Relaxed structures from a DFT study of an O vacancy holding one H in amorphous InGaZnO4

They can include metastable forms and reference structures, such as a clean host or a free molecule. Learned potentials proposed many of the starting structures, and made any amorphous part.

A periodic cell (Ga24HIn24O95Zn24, charge +1), relaxed in HSE06:
168
Lattice="12.855 0 0 0 12.855 0 0 0 12.855" pbc="T T T"
O 5.616 7.519 0.102
O 8.341 7.502 0.345
O 0.648 7.564 0.333
In 2.65 7.856 0.329
O 11.019 8.652 0.278
O 2.685 9.877 0.695
Zn 7.794 3.344 0.984
In 7.963 11.602 0.997
O 0.741 3.989 1.08
O 0.192 11.22 1.14
Ga 5.826 0.756 1.166
Zn 9.979 7.265 1.236
Ga 6.723 8.65 1.165
Zn 11.253 10.459 1.159
In 5.182 5.86 1.32
Zn 4.278 11.045 1.275
Zn 0.501 0.445 1.503
Ga 10.187 1.219 1.548
O 9.762 3.058 1.501
In 11.589 4.158 1.535
Zn 2.385 3.008 1.622
O 4.338 1.711 1.835
O 6.654 4.597 1.967
O 3.448 6.936 1.995
Zn 0.018 7.1 2.029
O 6.963 1.953 2.136
O 11.187 6.142 2.118
O 5.274 9.551 2.089
O 2.71 12.068 2.064
O 6.182 12.057 2.1
O 7.914 9.78 2.256
O 9.067 0.037 2.464
O 11.702 0.753 2.481
O 3.662 4.286 2.525
H 9.1 4.577 2.71
In 1.533 10.515 2.733
O 1.52 1.638 2.868
O 6.27 7.083 2.869
O 10.557 10.476 3.011
In 5.438 3.124 3.063
O 0.412 8.634 3.188
Ga 2.926 5.703 3.331
In 3.311 0.655 3.396
Zn 4.632 8.221 3.44
O 8.915 5.046 3.533
Ga 9.189 9.268 3.489
O 11.718 3.754 3.628
O 1.121 6.089 3.557
Zn 7.866 1.018 3.69
In 6.289 10.759 3.71
Ga 7.079 5.663 3.79
Zn 10.646 12.452 3.84
O 2.848 9.352 3.869
Zn 11.949 9.686 4.148
In 10.011 6.82 4.178
O 0.179 11.3 4.237
In 12.831 1.884 4.329
Ga 1.743 7.938 4.381
Ga 12.812 4.955 4.524
O 4.363 12.012 4.495
O 4.44 2.002 4.627
O 5.907 4.509 4.595
Zn 9.965 3.308 4.75
O 3.392 6.892 4.697
O 8.16 2.517 4.85
O 10.845 1.481 4.882
O 8.141 9.761 4.941
O 7.027 12.51 4.928
O 5.45 9.333 5.003
O 0.958 3.623 5.279
O 11.666 6.165 5.262
O 8.004 6.557 5.331
Zn 3.744 10.356 5.319
O 11.048 8.987 5.665
In 5.302 0.479 5.837
O 10.06 11.88 5.802
O 0.823 0.712 5.882
Zn 4.767 3.639 5.884
Ga 0.649 11.783 5.948
O 1.195 8.102 6.119
In 7.03 8.409 6.144
Zn 8.164 11.438 6.066
O 2.22 10.982 6.384
O 9.744 4.437 6.499
Zn 12.208 7.649 6.525
O 3.414 4.73 6.586
Zn 10.485 0.84 6.66
Ga 10.775 10.45 6.73
In 7.737 2.725 6.813
In 3.831 6.775 6.828
Ga 1.837 3.843 6.915
O 5.663 2.287 7.028
Ga 8.401 5.636 6.997
O 5.83 7.025 7.135
Ga 1.924 9.406 7.218
O 12.418 11.015 7.329
O 3.8 9.089 7.379
O 8.677 1.012 7.531
Zn 11.382 5.111 7.49
O 7.106 10.356 7.471
O 0.56 4.897 7.715
O 4.647 12.676 7.682
O 11.77 1.701 7.775
O 2.388 2.331 7.835
Zn 0.806 1.139 7.854
O 8.36 7.228 7.936
O 7.491 4.344 8.086
O 11.39 6.988 8.067
O 9.771 10.053 8.183
In 5.122 10.726 8.218
In 4.277 1.852 8.601
O 2.808 6.809 8.634
Zn 6.635 7.085 8.913
O 1.26 9.246 8.871
In 9.966 8.021 9.1
Ga 8.232 10.661 9.092
Ga 8.593 1.033 9.349
Ga 11.421 2.61 9.28
O 11.194 4.417 9.337
O 1.022 12.572 9.269
In 1.173 5.872 9.426
In 12.621 10.567 9.548
In 3.184 8.592 9.67
Zn 2.756 12.022 9.754
O 6.937 1.664 9.877
O 4.719 3.451 9.945
O 3.848 10.528 9.86
O 6.497 11.229 9.869
O 5.394 8.18 10.027
O 9.851 2.099 10.092
In 6.791 3.817 10.107
O 8.975 12.205 10.05
O 0.07 2.188 10.25
O 8.266 9.109 10.16
O 4.047 0.67 10.352
O 6.614 5.903 10.516
O 11.181 9.135 10.476
O 1.887 4.487 10.813
Ga 11.159 5.498 10.805
O 12.626 6.628 10.773
O 11.812 12.086 10.832
O 9.737 6.64 10.873
In 6.036 0.045 10.999
Ga 0.322 0.472 10.964
Zn 6.343 9.548 10.967
Ga 3.567 3.944 11.302
Ga 5.068 6.77 11.335
O 3.246 7.356 11.334
O 0.721 9.717 11.378
Ga 10.159 12.418 11.504
O 1.956 12.344 11.731
Zn 8.142 6.021 11.811
Ga 12.425 8.268 11.76
Zn 9.776 2.882 11.89
O 8.058 3.961 11.946
In 0.589 3.294 11.976
In 9.289 9.123 11.958
Ga 3.262 0.769 12.114
O 11.329 4.188 12.166
O 4.58 5.132 12.263
O 2.908 2.541 12.416
O 10.094 1.035 12.582
O 7.175 9.937 12.632
Ga 1.398 10.817 12.625
O 7.172 0.4 12.685
O 0.337 1.297 12.658
O 9.759 11.094 12.774
O 4.638 12.608 12.767

A periodic cell (Ga24HIn24O95Zn24, charge +1), relaxed in r2SCAN:
168
Lattice="12.855 0 0 0 12.855 0 0 0 12.855" pbc="T T T"
O 5.407 7.57 0.149
O 11.181 8.302 0.167
O 0.921 7.74 0.341
In 2.94 8.019 0.412
O 8.28 7.587 0.459
O 2.872 10.08 0.644
Zn 4.683 10.904 0.882
In 7.875 11.601 0.893
O 0.797 4.049 1.035
Ga 5.813 0.846 1.101
Zn 11.266 9.99 1.12
O 0.088 10.885 1.104
Zn 7.996 3.415 1.166
In 5.098 5.812 1.319
Ga 6.63 8.604 1.296
Zn 0.667 0.543 1.546
Ga 10.29 1.009 1.454
In 11.635 4.167 1.54
Zn 2.444 3.112 1.598
O 4.332 1.785 1.798
O 9.896 2.867 1.787
Zn 9.768 7.135 1.759
Zn 12.851 7.165 1.833
O 6.671 4.641 1.949
O 6.05 12.13 2.038
O 6.991 1.977 2.112
O 11.363 6.1 2.132
O 3.442 6.957 2.113
O 2.194 12.287 2.14
O 5.177 9.535 2.216
O 7.789 9.933 2.317
O 8.996 12.828 2.259
O 11.786 0.576 2.406
O 3.76 4.338 2.549
O 10.451 8.865 2.687
O 6.228 7.184 2.782
In 1.431 10.492 2.75
O 1.596 1.892 2.937
In 5.522 3.148 3.08
O 8.909 5.776 3.068
O 0.461 8.559 3.172
In 3.314 0.698 3.336
Ga 3 5.698 3.445
Zn 4.611 8.22 3.547
Ga 9.155 9.858 3.52
Zn 7.895 0.914 3.562
Ga 7.127 5.796 3.634
H 10.102 11.155 3.574
O 11.812 3.724 3.677
O 1.214 6.066 3.696
In 6.143 10.85 3.674
Zn 10.069 2.787 3.935
O 2.804 9.401 3.912
Zn 11.118 12.404 3.981
Zn 11.823 9.284 4.113
O 12.722 11.114 4.32
Ga 1.778 7.901 4.374
In 0.17 1.916 4.46
O 4.329 12.056 4.466
O 4.468 2.056 4.599
O 6.119 4.542 4.618
Ga 0.07 4.919 4.585
O 8.34 2.488 4.652
O 11.04 1.321 4.85
In 9.867 5.976 4.836
O 3.513 6.927 4.78
O 7.042 12.518 4.867
O 5.45 9.411 5.078
O 8.226 9.818 5.065
Zn 3.722 10.406 5.331
O 1.094 3.611 5.357
O 7.885 6.689 5.358
O 11.783 5.976 5.554
O 10.946 8.851 5.735
In 5.345 0.534 5.799
O 0.872 0.565 5.91
Zn 4.875 3.681 5.866
Ga 0.564 11.644 5.984
O 10.046 11.909 6.045
O 1.22 8.045 6.108
Zn 8.154 11.537 6.113
In 7.04 8.527 6.207
O 2.187 10.921 6.401
O 9.416 4.736 6.509
In 7.922 2.924 6.636
O 3.521 4.726 6.628
Zn 12.27 7.682 6.599
Zn 10.53 0.859 6.689
Ga 10.701 10.364 6.768
O 5.816 2.315 6.938
In 3.96 6.766 6.923
Ga 1.941 3.845 7.008
Ga 7.862 5.813 7.115
Ga 1.984 9.311 7.214
O 6.014 6.922 7.26
O 3.859 9.032 7.392
O 12.382 10.87 7.355
O 8.706 1.159 7.456
Zn 11.418 5.143 7.536
O 7.105 10.381 7.508
O 4.709 12.701 7.648
O 11.836 1.83 7.688
O 2.469 2.279 7.831
O 0.607 4.831 7.781
Zn 0.85 1.132 7.852
O 8.375 7.353 8.023
O 7.356 4.335 8.141
O 11.584 6.984 8.185
In 5.1 10.734 8.231
O 9.748 9.981 8.272
In 4.417 1.875 8.558
O 2.874 6.791 8.688
O 1.228 9.113 8.824
In 10.06 7.995 9.076
Ga 11.421 2.637 9.249
Zn 6.792 7.348 9.154
Ga 8.208 10.628 9.159
O 0.941 12.556 9.248
Ga 8.553 1.057 9.274
O 11.146 4.448 9.348
In 1.171 5.914 9.436
In 12.653 10.528 9.529
Zn 2.69 12.071 9.713
O 6.892 1.677 9.831
In 3.11 8.614 9.76
O 3.767 10.571 9.83
O 4.739 3.477 9.931
O 6.458 11.218 9.89
O 9.813 2.137 10.006
O 8.951 12.217 9.996
O 5.355 8.238 10.084
In 6.802 3.855 10.164
O 3.985 0.689 10.293
O 0.028 2.152 10.251
O 8.181 9.117 10.316
O 11.276 9.075 10.455
O 6.658 5.968 10.624
O 1.878 4.449 10.75
Ga 11.126 5.482 10.875
O 12.655 6.531 10.88
O 9.694 6.652 10.914
O 11.79 11.996 10.866
In 5.985 0.073 10.957
Ga 0.233 0.449 11.015
Zn 6.283 9.595 11.075
Ga 3.548 3.936 11.261
Ga 5.028 6.757 11.338
O 0.875 9.693 11.288
O 3.204 7.312 11.36
Ga 10.108 12.247 11.497
O 1.869 12.373 11.734
Zn 9.749 2.797 11.827
Ga 12.613 8.211 11.755
In 9.5 8.79 11.91
In 0.589 3.287 11.962
O 8.124 3.967 12.05
Zn 8.137 6.01 11.988
Ga 3.202 0.787 12.057
O 11.265 4.117 12.184
O 4.587 5.087 12.246
O 2.864 2.552 12.392
O 10.069 0.946 12.494
O 7.146 0.454 12.622
Ga 1.397 10.791 12.633
O 0.227 1.315 12.705
O 9.674 10.861 12.73
O 4.599 12.675 12.718
O 6.531 10.13 12.843

A periodic cell (Ga24HIn24O95Zn24, charge +1), relaxed in HSE06:
168
Lattice="12.855 0 0 0 12.855 0 0 0 12.855" pbc="T T T"
O 11.218 8.346 0.148
O 5.376 7.569 0.159
O 0.92 7.709 0.282
O 8.281 7.59 0.443
In 2.919 7.986 0.389
O 2.874 10.041 0.62
Zn 4.68 10.885 0.872
In 7.864 11.583 0.89
O 0.777 3.983 1.048
Ga 5.812 0.829 1.109
Zn 11.239 10.054 1.076
O 0.107 10.87 1.107
Zn 7.981 3.416 1.156
In 5.096 5.818 1.339
Ga 6.615 8.605 1.292
Ga 10.257 1.002 1.429
In 11.633 4.173 1.539
Zn 0.649 0.527 1.559
Zn 2.434 3.094 1.635
O 4.337 1.769 1.818
O 9.903 2.866 1.762
Zn 9.715 7.13 1.799
Zn 12.74 7.276 1.751
O 6.663 4.647 1.958
O 11.335 6.105 2.046
O 6.059 12.122 2.048
O 6.975 1.982 2.097
O 3.422 6.944 2.1
O 2.195 12.28 2.136
O 5.179 9.54 2.223
O 8.978 12.813 2.238
O 7.78 9.928 2.314
O 11.749 0.537 2.35
O 3.749 4.336 2.574
O 10.431 8.895 2.653
In 1.433 10.492 2.745
O 6.216 7.178 2.768
O 1.592 1.87 2.993
In 5.52 3.149 3.074
O 8.912 5.795 3.119
O 0.447 8.557 3.155
In 3.318 0.685 3.328
Ga 2.981 5.706 3.443
Zn 7.872 0.892 3.543
Zn 4.599 8.225 3.538
Ga 9.141 9.863 3.518
Ga 7.12 5.809 3.645
H 10.103 11.153 3.612
O 11.815 3.735 3.671
In 6.137 10.847 3.674
O 1.21 6.056 3.765
Zn 10.079 2.764 3.924
O 2.779 9.394 3.9
Zn 11.151 12.418 3.956
Zn 11.809 9.338 4.061
O 12.744 11.132 4.315
Ga 1.752 7.899 4.367
In 0.204 1.936 4.533
O 4.312 12.061 4.463
O 4.475 2.049 4.587
O 8.361 2.418 4.647
O 6.134 4.529 4.612
Ga 0.031 4.926 4.604
O 11.091 1.321 4.839
O 3.507 6.941 4.767
In 9.802 5.966 4.921
O 7.007 12.511 4.87
O 5.441 9.415 5.067
O 8.198 9.839 5.051
O 7.844 6.757 5.347
Zn 3.707 10.405 5.309
O 1.01 3.637 5.468
O 11.727 5.927 5.622
O 10.925 8.902 5.678
In 5.324 0.533 5.792
O 0.881 0.55 5.942
Zn 4.88 3.664 5.851
Ga 0.565 11.634 5.994
O 1.207 8.058 6.103
Zn 8.152 11.551 6.096
O 10.039 11.928 6.069
In 7.023 8.553 6.204
O 9.166 4.684 6.415
O 2.18 10.903 6.393
Zn 12.232 7.748 6.549
In 7.885 2.927 6.611
O 3.533 4.736 6.583
Zn 10.525 0.891 6.677
Ga 10.692 10.379 6.764
O 5.798 2.298 6.937
In 3.96 6.768 6.883
Ga 1.983 3.866 7.048
Ga 7.753 5.808 7.103
O 5.994 6.923 7.238
Ga 1.995 9.303 7.216
O 3.874 9.046 7.386
O 12.383 10.838 7.356
O 8.711 1.205 7.456
O 7.092 10.38 7.509
Zn 11.722 5.249 7.649
O 4.707 12.705 7.64
O 11.85 1.842 7.688
O 2.496 2.29 7.847
Zn 0.863 1.138 7.87
O 0.781 4.912 7.927
O 8.332 7.32 8.039
O 11.533 7.091 8.137
O 7.271 4.329 8.156
O 9.717 9.968 8.24
In 5.119 10.763 8.227
In 4.429 1.867 8.573
O 2.989 6.799 8.694
O 1.294 9.135 8.847
Zn 6.747 7.3 9.148
In 10.005 8.001 9.072
Ga 11.421 2.642 9.242
Ga 8.217 10.638 9.155
Ga 8.559 1.076 9.265
O 11.157 4.455 9.317
O 0.954 12.546 9.252
In 12.66 10.509 9.523
In 1.394 5.934 9.609
In 3.195 8.628 9.729
Zn 2.702 12.059 9.728
O 6.904 1.669 9.846
O 3.81 10.578 9.822
O 6.479 11.23 9.89
O 9.818 2.155 9.995
O 4.748 3.437 9.98
O 8.966 12.23 9.969
O 5.374 8.23 10.119
In 6.801 3.847 10.158
O 4.006 0.678 10.304
O 0.016 2.144 10.258
O 8.215 9.14 10.329
O 11.265 9.069 10.426
O 6.639 5.95 10.643
Ga 11.167 5.485 10.849
O 12.685 6.546 10.824
O 11.785 11.992 10.84
O 1.925 4.403 10.854
O 9.727 6.647 10.917
In 5.997 0.074 10.961
Ga 0.239 0.428 10.995
Zn 6.325 9.602 11.066
Ga 3.593 3.871 11.341
O 3.189 7.297 11.324
O 0.844 9.716 11.284
Ga 5.024 6.744 11.357
Ga 10.108 12.252 11.475
Ga 12.612 8.223 11.71
O 1.888 12.345 11.723
Zn 9.764 2.81 11.815
In 9.522 8.776 11.913
In 0.583 3.242 11.98
O 8.125 3.961 12.042
Zn 8.155 6.003 11.961
Ga 3.208 0.751 12.066
O 11.296 4.121 12.159
O 4.584 5.088 12.283
O 2.892 2.502 12.441
O 10.066 0.946 12.471
O 7.139 0.427 12.628
Ga 1.405 10.777 12.632
O 0.268 1.274 12.686
O 9.668 10.868 12.712
O 4.611 12.661 12.725
O 6.527 10.119 12.847
